Relaxed point defects in AlZnSbTe (Pmn21)

Each is one defect in a periodic cell, named by the atoms that it adds and removes. Nearby atoms may have rearranged, and its site needn't be the most stable one. Unless it was free, the lattice is the bulk crystal's, which may come from another functional.

One Te vacancy (Al12Sb12Te11Zn12, charge +2), relaxed in r2SCAN+rVV10:
47
Lattice="0 8.6613 -6.1107 0 8.6613 6.1107 12.9949 0 0" pbc="T T T"
Sb 2.163 9.711 -4.643
Sb 10.838 9.709 -4.641
Sb 6.498 9.789 -4.608
Zn 2.632 11.846 -3.345
Zn 10.368 11.844 -3.343
Al 2.221 7.593 -3.051
Al 6.495 7.613 -3.115
Al 10.776 7.59 -3.05
Zn 6.499 11.844 -3.028
Sb 0.001 7.497 -1.607
Sb 4.368 7.535 -1.551
Sb 8.624 7.534 -1.554
Te 0.001 3.29 -1.497
Te 4.333 3.281 -1.498
Te 8.665 3.277 -1.493
Te 4.359 11.96 -1.443
Te 8.64 11.957 -1.443
Al 0.001 1.081 -0.053
Al 8.642 1.048 -0.041
Al 4.358 1.052 -0.045
Zn 0 5.447 0.012
Zn 4.356 5.466 0.001
Zn 8.632 5.468 -0.002
Al 4.365 9.691 -0.046
Al 8.634 9.688 -0.046
Zn 4.364 14.182 0.025
Zn 8.633 14.181 0.024
Al 0.002 9.297 0.255
Zn -0.001 14.579 0.31
Te 2.165 5.423 1.546
Te 10.825 5.418 1.543
Sb 2.22 9.804 1.509
Sb 6.499 9.787 1.502
Sb 10.778 9.8 1.509
Te 6.496 5.362 1.563
Te 2.2 14.027 1.573
Te 6.499 14.032 1.577
Te 10.795 14.023 1.576
Al 6.499 7.602 2.986
Al 2.221 7.62 3.055
Al 10.775 7.615 3.053
Zn 2.164 11.849 3.112
Zn 6.5 11.84 3.08
Zn 10.832 11.842 3.113
Sb 0 7.585 4.496
Sb 4.375 7.549 4.552
Sb 8.622 7.548 4.552

One Te vacancy (Al12Sb12Te11Zn12, charge -2), relaxed in r2SCAN+rVV10:
47
Lattice="0 8.6613 -6.1107 0 8.6613 6.1107 12.9949 0 0" pbc="T T T"
Sb 6.505 9.787 -4.602
Sb 2.141 9.8 -4.526
Sb 10.934 9.986 -4.418
Al 2.148 7.483 -3.186
Al 10.907 7.644 -3.105
Al 6.49 7.615 -3.048
Zn 6.406 11.861 -3.021
Zn 11.179 12.109 -2.634
Zn 1.557 11.113 -2.218
Sb 4.291 7.53 -1.555
Sb 8.703 7.594 -1.58
Te 0.03 3.256 -1.489
Te 4.357 3.301 -1.47
Te 8.734 3.308 -1.506
Sb 0.054 7.505 -1.541
Te 4.224 11.893 -1.494
Te 8.609 12.015 -1.538
Zn 12.229 13.592 -0.986
Al 0.299 9.925 -0.368
Al 8.728 9.802 -0.065
Al 0.002 1.009 0.009
Al 4.303 1.07 0.017
Zn 8.675 5.527 0.008
Al 4.367 9.709 0.004
Zn 4.275 14.088 0.038
Zn 8.686 14.206 -0.011
Al 8.77 1.145 0.089
Zn 0.063 5.47 0.074
Zn 4.219 5.5 0.1
Sb 11.041 9.924 1.246
Te 2.051 13.965 1.435
Sb 2.2 9.727 1.526
Sb 6.566 9.772 1.498
Te 6.506 14.071 1.549
Te 10.885 14.092 1.482
Te 6.489 5.432 1.59
Te 10.818 5.451 1.56
Te 2.118 5.214 1.735
Al 10.939 7.778 2.88
Al 2.149 7.537 3.015
Zn 2.207 11.866 3.03
Zn 10.904 11.88 2.979
Al 6.54 7.657 3.109
Zn 6.532 11.854 3.07
Sb 8.794 7.681 4.55
Sb 4.323 7.547 4.587
Sb 12.975 7.486 4.561

One Te vacancy (Al12Sb12Te11Zn12, charge -3, atomic moments summing to 0.4 μB), loosely relaxed in r2SCAN+rVV10:
47
Lattice="0 8.6613 -6.1107 0 8.6613 6.1107 12.9949 0 0" pbc="T T T"
Sb 6.492 9.799 -4.601
Sb 2.092 9.908 -4.44
Sb 10.909 9.914 -4.447
Al 2.134 7.546 -3.164
Al 6.49 7.624 -3.05
Al 10.898 7.565 -3.14
Zn 6.44 11.871 -2.998
Zn 11.291 11.821 -2.447
Zn 1.431 11.484 -2.11
Sb 4.295 7.56 -1.555
Sb 8.703 7.579 -1.584
Te 0.013 3.25 -1.485
Te 4.328 3.301 -1.478
Te 8.717 3.307 -1.497
Sb 0.026 7.482 -1.541
Te 4.24 11.934 -1.511
Te 8.646 11.979 -1.526
Zn 12.76 13.432 -1.256
Al 0.164 9.958 -0.478
Al 0.014 0.997 0.014
Zn 8.716 5.534 0.033
Al 4.333 9.752 -0.007
Al 8.713 9.774 -0.042
Zn 4.294 14.112 0.03
Zn 8.728 14.166 0.003
Al 4.241 1.098 0.067
Al 8.748 1.116 0.069
Zn 0.017 5.46 0.084
Zn 4.232 5.514 0.076
Sb 11.005 9.859 1.298
Sb 2.121 9.775 1.449
Te 2.078 14.023 1.448
Te 10.943 14.045 1.433
Sb 6.532 9.773 1.498
Te 6.492 5.438 1.589
Te 10.82 5.367 1.624
Te 6.521 14.072 1.554
Te 2.136 5.29 1.696
Al 10.919 7.708 2.911
Al 2.133 7.614 2.985
Zn 2.17 11.882 3.002
Zn 10.881 11.877 2.968
Al 6.509 7.66 3.113
Zn 6.518 11.852 3.079
Sb 12.992 7.476 4.563
Sb 4.291 7.59 4.596
Sb 8.758 7.64 4.553

One Sb vacancy (Al12Sb11Te12Zn12, charge +3), relaxed in r2SCAN+rVV10:
47
Lattice="0 8.6613 -6.1107 0 8.6613 6.1107 12.9949 0 0" pbc="T T T"
Sb 10.739 9.746 -4.608
Sb 2.253 9.756 -4.603
Sb 6.497 9.763 -4.618
Al 6.496 7.612 -3.084
Zn 6.498 11.833 -3.076
Al 2.172 7.614 -3.045
Al 10.821 7.61 -3.044
Zn 2.24 11.825 -3.004
Zn 10.753 11.811 -3.002
Sb -0.001 7.549 -1.573
Sb 4.339 7.559 -1.553
Sb 8.652 7.555 -1.553
Te 0 11.923 -1.556
Te 4.372 3.316 -1.502
Te 8.624 3.316 -1.503
Te 12.993 3.323 -1.549
Te 4.37 11.931 -1.502
Te 8.625 11.927 -1.499
Al 4.378 1.109 -0.068
Al 8.613 1.108 -0.071
Al 0 9.69 -0.064
Zn 4.37 5.494 -0.002
Zn 8.625 5.491 -0.001
Zn 12.989 5.516 -0.005
Al 4.361 9.72 -0.034
Al 8.633 9.715 -0.033
Zn 4.377 14.069 0.002
Zn 8.615 14.071 -0.002
Al 12.994 1.544 0.336
Zn -0.001 13.581 0.413
Te 2.151 5.339 1.548
Sb 6.497 9.773 1.518
Sb 2.145 9.854 1.477
Sb 10.851 9.851 1.479
Te 10.836 5.33 1.553
Te 6.496 5.379 1.574
Te 2.226 14.063 1.578
Te 6.496 14.056 1.564
Te 10.765 14.061 1.576
Al 2.638 7.613 2.687
Al 10.353 7.61 2.686
Al 6.493 7.6 3.023
Zn 6.498 11.861 3.032
Zn 2.242 11.87 3.115
Zn 10.752 11.87 3.111
Sb 4.35 7.533 4.624
Sb 8.637 7.533 4.62

One Sb vacancy (Al12Sb11Te12Zn12, charge -3), relaxed in r2SCAN+rVV10:
47
Lattice="0 8.6613 -6.1107 0 8.6613 6.1107 12.9949 0 0" pbc="T T T"
Sb 1.988 9.693 -4.788
Sb 11.004 9.684 -4.786
Sb 6.499 9.786 -4.55
Zn 2.049 11.762 -3.168
Zn 10.954 11.761 -3.177
Al 2.138 7.594 -3.147
Al 10.853 7.585 -3.146
Al 6.495 7.602 -3.021
Zn 6.503 11.812 -2.907
Te 4.288 3.271 -1.465
Te 8.699 3.27 -1.46
Te 12.988 3.315 -1.46
Sb 4.286 7.545 -1.538
Sb 8.705 7.54 -1.539
Sb 12.993 7.558 -1.537
Te 4.25 11.892 -1.464
Te 8.755 11.889 -1.46
Te 0.003 11.985 -1.465
Zn 12.993 14.862 -1.489
Al 4.31 1.027 0.044
Al 8.684 1.025 0.045
Al -0.001 9.729 0.024
Zn 0 5.501 0.096
Zn 4.25 5.471 0.071
Zn 8.736 5.471 0.076
Al 4.254 9.679 0.071
Al 8.743 9.672 0.069
Zn 4.284 14.139 0.076
Zn 8.701 14.14 0.073
Sb 6.499 9.773 1.514
Te 2.047 14.088 1.454
Te 10.938 14.079 1.454
Te 6.492 5.354 1.602
Te 6.492 14.018 1.615
Te 2.152 5.478 1.691
Te 10.842 5.475 1.685
Sb 2.103 9.674 1.672
Sb 10.893 9.667 1.678
Zn 2.09 11.934 3.002
Zn 10.889 11.931 3.003
Al 6.495 7.604 3.054
Zn 6.495 11.823 3.155
Al 1.835 7.702 3.634
Al 11.162 7.704 3.643
Sb 4.352 7.544 4.592
Sb 8.64 7.548 4.59
Al 0.001 9.277 5.357

One Sb vacancy (Al12Sb11Te12Zn12, charge +1), relaxed in r2SCAN+rVV10:
47
Lattice="0 8.6613 -6.1107 0 8.6613 6.1107 12.9949 0 0" pbc="T T T"
Sb 2.046 9.716 -4.785
Sb 10.955 9.711 -4.788
Sb 6.499 9.782 -4.593
Zn 2.139 11.817 -3.19
Zn 10.847 11.808 -3.185
Al 6.495 7.606 -3.085
Al 2.144 7.675 -3.096
Al 10.851 7.668 -3.099
Zn 6.496 11.842 -3.025
Sb -0.001 7.506 -1.557
Sb 4.315 7.568 -1.564
Sb 8.679 7.558 -1.568
Te 12.991 11.878 -1.568
Te 0.006 3.263 -1.487
Te 4.277 11.905 -1.547
Te 8.712 11.898 -1.541
Te 4.324 3.325 -1.444
Te 8.675 3.321 -1.446
Al 0.01 0.721 -0.503
Zn 4.362 14.114 -0.066
Zn 8.637 14.115 -0.07
Al 4.337 1.071 0.003
Al 8.66 1.071 0.003
Al -0.001 9.676 -0.036
Al 4.322 9.71 -0.004
Al 8.658 9.701 -0.006
Zn 0.002 5.464 0.064
Zn 4.292 5.542 0.067
Zn 8.699 5.533 0.062
Zn 0.003 13.569 0.383
Sb 2.129 9.833 1.529
Sb 6.493 9.826 1.517
Sb 10.859 9.826 1.526
Te 6.499 14.041 1.536
Te 6.497 5.398 1.579
Te 2.227 14.083 1.56
Te 10.772 14.075 1.558
Te 2.101 5.521 1.689
Te 10.883 5.505 1.678
Al 6.493 7.636 3
Zn 2.174 11.898 3.112
Zn 6.498 11.89 3.118
Zn 10.828 11.891 3.114
Al 2.004 7.781 3.205
Al 10.953 7.762 3.172
Sb 4.303 7.583 4.57
Sb 8.685 7.586 4.568

One Sb vacancy (Al12Sb11Te12Zn12, charge -1), relaxed in r2SCAN+rVV10:
47
Lattice="0 8.6613 -6.1107 0 8.6613 6.1107 12.9949 0 0" pbc="T T T"
Sb 1.881 9.556 -4.91
Sb 6.386 9.788 -4.579
Sb 10.786 9.831 -4.613
Al 2.094 7.55 -3.159
Zn 1.996 11.622 -3.247
Al 6.474 7.605 -3.051
Al 10.804 7.622 -3.119
Zn 10.875 11.953 -3.076
Zn 6.432 11.805 -2.933
Sb 4.262 7.544 -1.575
Sb 12.962 7.554 -1.55
Te 4.293 3.238 -1.513
Te 12.915 3.299 -1.473
Sb 8.668 7.559 -1.53
Te 4.173 11.819 -1.479
Te 0.031 11.957 -1.483
Te 8.674 11.955 -1.475
Te 8.721 3.376 -1.436
Zn 0.873 14.568 -0.957
Al 12.586 0.767 -0.48
Al 4.237 0.98 -0.041
Al 8.578 1.124 0.038
Zn 4.36 5.452 -0.022
Al 8.673 9.724 0.011
Al 12.994 9.708 0.03
Zn 4.363 14.063 0.048
Zn 12.948 5.507 0.086
Al 4.229 9.626 0.098
Zn 8.727 14.188 0.055
Zn 8.783 5.569 0.166
Te 10.995 14.195 1.391
Te 2.202 5.275 1.523
Sb 6.485 9.789 1.519
Te 2.116 13.986 1.48
Te 6.516 5.352 1.601
Sb 10.833 9.841 1.572
Te 6.535 14.021 1.597
Sb 2.055 9.521 1.725
Te 10.95 5.687 1.857
Zn 10.852 12.056 2.945
Al 6.57 7.607 3.021
Zn 2.066 11.767 3.06
Zn 6.536 11.845 3.148
Al 2.057 7.251 3.329
Al 11.145 8.075 3.584
Sb 4.425 7.463 4.563
Sb 8.695 7.629 4.613

One Sb vacancy (Al12Sb11Te12Zn12, charge -2, atomic moments summing to 0.4 μB), loosely relaxed in r2SCAN+rVV10:
47
Lattice="0 8.6613 -6.1107 0 8.6613 6.1107 12.9949 0 0" pbc="T T T"
Sb 1.923 9.62 -4.832
Sb 6.413 9.782 -4.568
Sb 10.819 9.787 -4.61
Al 2.109 7.542 -3.153
Zn 2.008 11.675 -3.166
Al 10.813 7.587 -3.105
Zn 10.898 11.889 -3.068
Al 6.481 7.601 -3.037
Zn 6.486 11.795 -2.913
Sb 4.277 7.536 -1.561
Te 4.301 3.241 -1.51
Te 12.948 3.317 -1.463
Sb 8.672 7.537 -1.518
Sb 12.975 7.571 -1.536
Te 4.222 11.853 -1.482
Te 0.014 12.057 -1.455
Zn 0.255 15.009 -1.505
Te 8.704 3.298 -1.449
Te 8.713 11.908 -1.421
Al 12.683 0.79 -0.45
Al 4.246 1 -0.017
Zn 4.371 5.44 -0.004
Al 0.004 9.756 0.008
Al 8.608 1.066 0.052
Zn 8.774 5.487 0.109
Zn 12.941 5.505 0.083
Al 4.268 9.654 0.064
Al 8.743 9.668 0.08
Zn 4.278 14.076 0.078
Zn 8.69 14.164 0.087
Te 2.016 14.047 1.434
Te 2.214 5.303 1.528
Sb 6.507 9.761 1.519
Te 10.936 14.125 1.453
Te 6.531 5.338 1.611
Te 6.484 14.013 1.611
Sb 2.105 9.631 1.662
Sb 10.912 9.711 1.676
Te 10.88 5.559 1.757
Al 6.585 7.594 3.048
Zn 2.078 11.883 3.021
Zn 10.856 11.974 2.986
Zn 6.526 11.818 3.14
Al 2.13 7.381 3.245
Al 11.267 7.865 3.731
Sb 4.434 7.477 4.584
Sb 8.72 7.581 4.616

One Sb vacancy (Al12Sb11Te12Zn12, charge -4, atomic moments summing to 0.4 μB), relaxed in r2SCAN+rVV10:
47
Lattice="0 8.6613 -6.1107 0 8.6613 6.1107 12.9949 0 0" pbc="T T T"
Sb 2 9.699 -4.757
Sb 10.992 9.705 -4.755
Sb 6.496 9.777 -4.583
Zn 2.055 11.778 -3.159
Zn 10.95 11.787 -3.159
Al 2.144 7.595 -3.134
Al 10.852 7.597 -3.136
Al 6.496 7.606 -3.033
Zn 6.501 11.831 -2.958
Te 4.299 3.263 -1.465
Te 8.693 3.266 -1.464
Sb 0 7.542 -1.532
Sb 4.298 7.547 -1.534
Sb 8.697 7.548 -1.536
Te 4.269 11.917 -1.483
Te 8.734 11.918 -1.48
Te 0.005 12.017 -1.461
Te 12.988 3.229 -1.445
Zn 12.978 14.966 -1.017
Al 4.29 0.993 0.019
Al 8.703 0.998 0.022
Zn -0.001 5.435 0.043
Al 0.002 9.76 -0.021
Zn 4.269 14.19 0.039
Zn 8.723 14.192 0.04
Zn 4.242 5.469 0.077
Zn 8.747 5.472 0.078
Al 4.257 9.703 0.055
Al 8.739 9.702 0.053
Sb 6.499 9.752 1.514
Te 2.066 14.068 1.492
Te 10.932 14.07 1.486
Te 6.495 5.383 1.595
Sb 2.104 9.673 1.625
Sb 10.892 9.676 1.622
Te 6.495 14.036 1.582
Te 2.126 5.468 1.669
Te 10.865 5.477 1.669
Zn 2.081 11.891 3.02
Zn 10.901 11.896 3.015
Al 6.494 7.609 3.125
Zn 6.495 11.821 3.126
Al 1.575 7.689 3.578
Al 11.407 7.697 3.577
Sb 4.225 7.556 4.505
Sb 8.761 7.562 4.509
Al 12.991 9.105 5.446

One Zn vacancy (Al12Sb12Te12Zn11, charge -2), relaxed in r2SCAN+rVV10:
47
Lattice="0 8.6613 -6.1107 0 8.6613 6.1107 12.9949 0 0" pbc="T T T"
Sb 2.137 9.782 -4.612
Sb 6.497 9.774 -4.616
Sb 10.857 9.784 -4.613
Al 6.495 7.618 -3.052
Zn 2.165 11.921 -3.098
Zn 10.829 11.926 -3.102
Al 2.057 7.634 -3.041
Al 10.931 7.638 -3.042
Zn 6.496 11.847 -3.033
Sb 4.3 7.543 -1.564
Sb 8.69 7.545 -1.563
Te 4.312 3.289 -1.501
Te 8.688 3.292 -1.504
Te -0.001 11.931 -1.503
Te 4.324 11.938 -1.491
Te 8.671 11.94 -1.493
Te 0.001 3.405 -1.412
Sb 12.99 7.329 -1.425
Al 0 1.119 -0.106
Al -0.001 9.623 -0.123
Al 4.308 1.067 -0.016
Al 8.686 1.071 -0.016
Al 4.309 9.704 -0.016
Al 8.682 9.707 -0.016
Zn 0 14.138 0.003
Zn 4.315 14.149 0.01
Zn 8.675 14.151 0.009
Zn 4.258 5.49 0.074
Zn 8.733 5.491 0.075
Te 2.062 5.389 1.494
Te 10.93 5.396 1.493
Sb 2.133 9.759 1.49
Sb 6.495 9.766 1.497
Sb 10.86 9.76 1.489
Te 6.495 5.385 1.557
Te 2.164 14.046 1.575
Te 6.496 14.05 1.57
Te 10.828 14.051 1.572
Al 2.158 7.543 2.983
Al 10.833 7.547 2.986
Al 6.495 7.601 3.045
Zn 2.059 11.808 3.094
Zn 6.498 11.834 3.086
Zn 10.942 11.813 3.086
Sb 12.993 7.553 4.546
Sb 4.313 7.562 4.551
Sb 8.676 7.566 4.552

One Zn vacancy (Al12Sb12Te12Zn11, charge -1, atomic moments summing to 0.5 μB), relaxed in r2SCAN+rVV10:
47
Lattice="0 8.6613 -6.1107 0 8.6613 6.1107 12.9949 0 0" pbc="T T T"
Sb 2.129 9.772 -4.593
Sb 6.496 9.77 -4.607
Sb 10.865 9.776 -4.594
Al 2.21 7.562 -3.091
Al 6.494 7.606 -3.073
Al 10.782 7.566 -3.093
Zn 2.155 11.935 -3.117
Zn 10.839 11.937 -3.116
Zn 6.495 11.847 -3.036
Sb 12.991 7.585 -1.609
Te 4.312 3.276 -1.482
Te 8.681 3.279 -1.481
Sb 4.344 7.531 -1.527
Sb 8.645 7.534 -1.53
Te 0.001 11.94 -1.51
Te 4.314 11.947 -1.515
Te 8.678 11.949 -1.517
Te -0.001 3.412 -1.399
Al 0.001 1.107 -0.097
Al 4.314 1.051 -0.008
Al 8.678 1.052 -0.007
Al -0.001 9.722 -0.003
Al 4.316 9.728 -0.027
Al 8.679 9.73 -0.029
Zn 4.334 14.137 0.004
Zn 8.658 14.138 0.004
Zn 12.994 14.15 0.001
Zn 4.271 5.464 0.089
Zn 8.721 5.469 0.086
Te 2.039 5.419 1.455
Te 10.951 5.421 1.456
Sb 2.167 9.755 1.519
Sb 6.498 9.772 1.49
Sb 10.825 9.759 1.519
Te 6.497 5.381 1.567
Te 2.171 14.001 1.562
Te 6.496 14.029 1.578
Te 10.822 14.005 1.56
Al 2.167 7.534 2.998
Al 10.825 7.537 2.998
Al 6.497 7.607 3.04
Zn 2.067 11.797 3.125
Zn 6.497 11.816 3.104
Zn 10.926 11.801 3.126
Sb 12.993 7.558 4.541
Sb 4.321 7.553 4.556
Sb 8.671 7.555 4.556

One Al vacancy (Al11Sb12Te12Zn12, charge -3), loosely relaxed in r2SCAN+rVV10:
47
Lattice="0 8.6613 -6.1107 0 8.6613 6.1107 12.9949 0 0" pbc="T T T"
Sb 1.908 9.739 -4.782
Sb 11.092 9.751 -4.782
Sb 6.5 9.765 -4.628
Al 6.497 7.629 -3.053
Al 2.159 7.711 -3.136
Al 10.839 7.717 -3.141
Zn 2.167 11.693 -3.125
Zn 10.828 11.702 -3.122
Zn 6.499 11.818 -3.028
Sb 4.309 7.547 -1.552
Sb -0.001 7.561 -1.562
Sb 8.688 7.552 -1.557
Te 4.311 3.252 -1.484
Te 8.682 3.256 -1.486
Te 4.319 11.939 -1.49
Te 8.676 11.942 -1.488
Te 0.003 11.956 -1.502
Te 12.994 3.172 -1.425
Zn 0.005 5.411 -0.105
Zn 0.005 14.248 -0.111
Zn 4.298 5.46 0.017
Zn 8.698 5.465 0.012
Al 0.001 9.73 -0.037
Al 4.313 9.712 -0.008
Al 8.684 9.713 -0.008
Zn 4.302 14.167 0.018
Zn 8.694 14.168 0.019
Al 4.224 1.039 0.09
Al 8.776 1.044 0.089
Sb 2.157 9.766 1.523
Sb 6.499 9.765 1.506
Sb 10.84 9.769 1.522
Te 2.144 5.36 1.564
Te 6.499 5.387 1.573
Te 10.85 5.363 1.562
Te 6.498 14.047 1.58
Te 2.15 14.062 1.569
Te 10.849 14.064 1.569
Al 2.05 7.571 3.071
Al 6.498 7.61 3.077
Al 10.946 7.573 3.07
Zn 6.497 11.828 3.112
Zn 2.053 11.87 3.1
Zn 10.939 11.874 3.099
Sb 4.299 7.576 4.553
Sb 8.697 7.579 4.554
Sb 0.001 7.804 4.692

One Al vacancy (Al11Sb12Te12Zn12, charge -2, atomic moments summing to 0.5 μB), relaxed in r2SCAN+rVV10:
47
Lattice="0 8.6613 -6.1107 0 8.6613 6.1107 12.9949 0 0" pbc="T T T"
Sb 2.008 9.693 -4.804
Sb 11.034 9.726 -4.799
Sb 6.495 9.767 -4.611
Zn 2.089 11.756 -3.173
Al 2.132 7.642 -3.142
Al 6.492 7.613 -3.062
Al 10.817 7.698 -3.145
Zn 10.827 11.708 -3.148
Zn 6.495 11.828 -3.029
Sb 8.677 7.545 -1.551
Sb 4.296 7.558 -1.567
Sb 12.975 7.573 -1.576
Te 4.324 3.271 -1.495
Te 8.691 3.274 -1.475
Te 4.276 11.909 -1.544
Te 8.68 11.93 -1.504
Te 12.979 11.953 -1.514
Te 0.015 3.178 -1.374
Zn 12.981 5.439 -0.103
Al 4.298 1.037 0.006
Zn 4.291 5.474 0.014
Zn 8.717 5.478 0.037
Al 0.004 9.729 -0.034
Al 4.308 9.715 -0.01
Al 8.684 9.712 -0.01
Zn 4.303 14.122 -0.006
Zn 8.697 14.146 0.009
Zn 0 14.197 -0.044
Al 8.733 1.056 0.062
Sb 2.153 9.783 1.527
Sb 6.499 9.782 1.502
Sb 10.847 9.788 1.529
Te 2.124 5.412 1.567
Te 6.498 5.384 1.56
Te 10.875 5.413 1.612
Te 2.162 14.023 1.567
Te 6.496 14.04 1.557
Te 10.837 14.044 1.588
Al 6.513 7.607 3.042
Al 2.099 7.616 3.098
Al 10.927 7.644 3.127
Zn 6.511 11.847 3.105
Zn 2.05 11.863 3.13
Zn 10.951 11.865 3.133
Sb 4.34 7.545 4.548
Sb 8.678 7.577 4.569
Sb 0.05 7.763 4.766

One interstitial Te atom (Al12Sb12Te13Zn12, charge -2), loosely relaxed in r2SCAN+rVV10:
49
Lattice="0 8.6613 -6.1107 0 8.6613 6.1107 12.9949 0 0" pbc="T T T"
Sb 6.52 9.826 -4.701
Sb 2.306 9.822 -4.548
Sb 10.844 9.379 -4.357
Al 2.181 7.556 -3.2
Al 6.535 7.662 -3.179
Zn 2.214 11.849 -2.968
Zn 6.411 11.812 -3.036
Al 10.891 7.261 -2.93
Zn 10.697 11.499 -2.858
Te 8.307 3.265 -1.902
Sb 4.354 7.492 -1.685
Te 4.281 3.233 -1.614
Sb 0.124 7.509 -1.577
Sb 8.637 7.521 -1.565
Te 12.891 3.209 -1.482
Te 12.957 11.939 -1.515
Te 4.312 11.904 -1.389
Te 8.543 11.944 -1.407
Zn 8.377 5.389 -0.185
Al 4.344 1.009 -0.129
Zn 0.385 5.412 -0.142
Zn 4.57 5.43 -0.123
Al 4.199 9.578 -0.074
Al 12.947 9.704 -0.067
Zn 4.231 14.239 -0.061
Al 8.596 9.681 -0.014
Zn 12.943 14.189 -0.018
Zn 8.632 14.262 -0.025
Al 8.84 1.514 0.137
Al 0 1.217 0.329
Te 10.057 3.867 0.96
Sb 6.367 9.596 1.385
Te 6.401 14.111 1.445
Te 2.528 5.22 1.455
Sb 2.063 9.635 1.492
Sb 10.777 9.757 1.461
Te 2.101 13.939 1.546
Te 10.791 13.912 1.52
Te 6.499 5.403 1.655
Te 12.28 6.036 2.105
Zn 6.22 11.781 2.696
Al 1.637 7.371 2.864
Zn 10.675 11.783 3.046
Al 6.409 7.618 3.148
Zn 2.033 11.703 3.074
Al 10.833 7.825 3.255
Sb 4.057 7.551 4.403
Sb 8.602 7.784 4.681
Sb 12.971 7.819 4.891

One interstitial Te atom (Al12Sb12Te13Zn12, charge -1, atomic moments summing to 0.5 μB), loosely relaxed in r2SCAN+rVV10:
49
Lattice="0 8.6613 -6.1107 0 8.6613 6.1107 12.9949 0 0" pbc="T T T"
Sb 6.505 9.811 -4.67
Sb 2.263 9.832 -4.564
Sb 10.85 9.426 -4.502
Al 2.154 7.581 -3.185
Al 6.49 7.642 -3.16
Al 10.842 7.324 -3.015
Zn 6.43 11.816 -3.038
Zn 2.162 11.862 -2.977
Zn 10.685 11.459 -2.885
Te 8.373 3.217 -1.806
Sb 4.313 7.505 -1.663
Te 4.273 3.263 -1.585
Sb 0.054 7.544 -1.607
Sb 8.623 7.542 -1.594
Te 12.93 3.266 -1.48
Te 12.941 11.904 -1.492
Te 4.303 11.919 -1.437
Te 8.551 11.91 -1.429
Zn 8.37 5.446 -0.168
Al 4.341 1.064 -0.083
Zn 0.323 5.51 -0.096
Zn 4.48 5.459 -0.084
Al 4.224 9.62 -0.089
Al 8.744 1.263 0.023
Al 8.59 9.672 -0.009
Al 12.948 9.683 -0.035
Zn 4.257 14.165 -0.004
Zn 8.631 14.174 -0.016
Zn 12.951 14.158 -0.022
Al 0.037 1.171 0.181
Te 10.115 4.005 0.96
Sb 6.373 9.628 1.405
Te 2.437 5.308 1.524
Sb 2.101 9.684 1.483
Sb 10.77 9.791 1.467
Te 10.791 13.909 1.516
Te 2.102 13.969 1.546
Te 6.434 14.074 1.488
Te 6.461 5.382 1.622
Te 12.033 5.87 2.144
Zn 6.266 11.773 2.789
Al 2.008 7.509 2.998
Al 6.437 7.597 3.084
Zn 2.054 11.744 3.063
Zn 10.721 11.802 3.084
Al 10.81 7.836 3.207
Sb 4.217 7.546 4.525
Sb 8.597 7.653 4.63
Sb 0.013 7.727 4.751

One interstitial Sb atom (Al12Sb13Te12Zn12, charge +1), loosely relaxed in r2SCAN+rVV10:
49
Lattice="0 8.6613 -6.1107 0 8.6613 6.1107 12.9949 0 0" pbc="T T T"
Sb 2.247 9.666 -4.731
Sb 10.786 9.665 -4.703
Sb 6.534 9.729 -4.611
Zn 2.266 11.785 -3.262
Zn 10.604 11.796 -3.256
Al 6.524 7.582 -3.102
Zn 6.491 11.85 -3.121
Al 10.796 7.65 -2.997
Al 2.249 7.755 -2.921
Te 12.892 11.647 -1.924
Te 4.345 11.979 -1.59
Te 8.625 11.955 -1.556
Te 0.008 3.219 -1.478
Te 8.642 3.256 -1.46
Sb 0.005 7.576 -1.532
Sb 8.635 7.563 -1.522
Sb 4.432 7.652 -1.493
Te 4.435 3.23 -1.426
Sb 1.088 14.064 -1.127
Al 4.437 0.971 -0.07
Al 8.625 0.993 -0.089
Zn 4.379 5.507 -0.063
Al 4.445 9.835 -0.054
Al 8.619 9.759 -0.068
Al 0.01 0.991 -0.012
Zn 0.03 5.455 -0.042
Zn 8.658 5.472 -0.014
Al 12.992 9.754 -0.019
Zn 4.266 14.145 -0.014
Zn 8.676 14.123 -0.045
Zn 0.118 14.036 1.162
Te 2.216 5.393 1.435
Sb 10.786 9.841 1.428
Sb 2.237 9.927 1.37
Te 6.507 5.374 1.508
Te 10.834 5.359 1.469
Sb 6.53 9.814 1.528
Te 6.526 14.041 1.519
Te 10.667 14.019 1.774
Te 2.571 14.05 2.089
Al 10.67 7.61 2.839
Al 2.22 7.715 2.798
Al 6.473 7.582 2.962
Zn 6.526 11.877 3.063
Zn 10.791 11.75 3.171
Zn 2.25 11.686 3.258
Sb 12.935 7.81 4.16
Sb 4.301 7.526 4.468
Sb 8.628 7.511 4.493

One interstitial Sb atom (Al12Sb13Te12Zn12, charge +3), relaxed in r2SCAN+rVV10:
49
Lattice="0 8.6613 -6.1107 0 8.6613 6.1107 12.9949 0 0" pbc="T T T"
Sb 8.645 7.704 -4.614
Sb 2.168 9.795 -4.586
Sb 6.457 9.84 -4.622
Sb 10.881 9.828 -4.607
Al 2.172 7.609 -3.12
Zn 2.174 11.852 -3.016
Zn 6.485 11.912 -2.993
Zn 10.864 11.914 -3
Al 6.309 7.623 -2.907
Al 11.011 7.603 -2.923
Te 8.661 3.463 -1.613
Te 4.339 3.308 -1.452
Te 12.981 3.297 -1.451
Sb 8.665 7.59 -1.484
Te 0.014 11.939 -1.488
Te 4.337 11.945 -1.488
Te 8.675 11.904 -1.545
Sb 0.129 7.554 -1.44
Sb 4.2 7.564 -1.423
Al 8.681 1.319 -0.193
Al 0.066 1.027 -0.076
Al 4.272 1.03 -0.085
Zn 8.678 14.019 -0.104
Al 0.033 9.757 0.02
Al 4.298 9.771 0.03
Al 8.667 9.788 0.043
Zn 0.092 14.132 -0.013
Zn 4.262 14.141 -0.011
Zn 0.033 5.451 0.074
Zn 4.312 5.456 0.084
Zn 8.667 5.483 0.083
Sb 6.486 9.788 1.509
Sb 10.846 9.782 1.51
Te 2.17 5.364 1.605
Te 6.506 5.398 1.574
Te 10.834 5.402 1.567
Sb 2.162 9.828 1.555
Te 2.179 14.018 1.606
Te 10.899 14.045 1.558
Te 6.43 14.056 1.575
Al 2.167 7.62 2.992
Al 6.425 7.624 3.03
Al 10.911 7.619 3.032
Zn 6.434 11.831 3.082
Zn 10.887 11.833 3.076
Zn 2.162 11.852 3.151
Sb 4.295 7.528 4.548
Sb 8.667 7.628 4.492
Sb 0.043 7.528 4.553
